Relaxed crystal structures

BaMg2Ga2N4 (Cm), relaxed in r2SCAN:
{"group": "Cm", "cell": {"a": 11.835, "b": 3.412, "c": 8.397, "beta": 134.81}, "sites": [["Ba", "2a", 0, 0, 0], ["Mg", "2a", 0.1766, 0, 0.5504], ["Mg", "2a", 0.636, 0, 0.8142], ["Ga", "2a", 0.3692, 0, 0.1799], ["Ga", "2a", 0.813, 0, 0.4547], ["N", "2a", 0.2498, 0, 0.8574], ["N", "2a", 0.3962, 0, 0.6272], ["N", "2a", 0.5958, 0, 0.3595], ["N", "2a", 0.7859, 0, 0.1969]]}
